Relaxed crystal structures

GaAlSb2 (P-4m2), relaxed in LDA:
{"group": "P-4m2", "cell": {"a": 4.298, "c": 6.076}, "sites": [["Al", "1a", 0, 0, 0], ["Ga", "1c", 0.5, 0.5, 0.5], ["Sb", "2g", 0, 0.5, 0.2519]]}
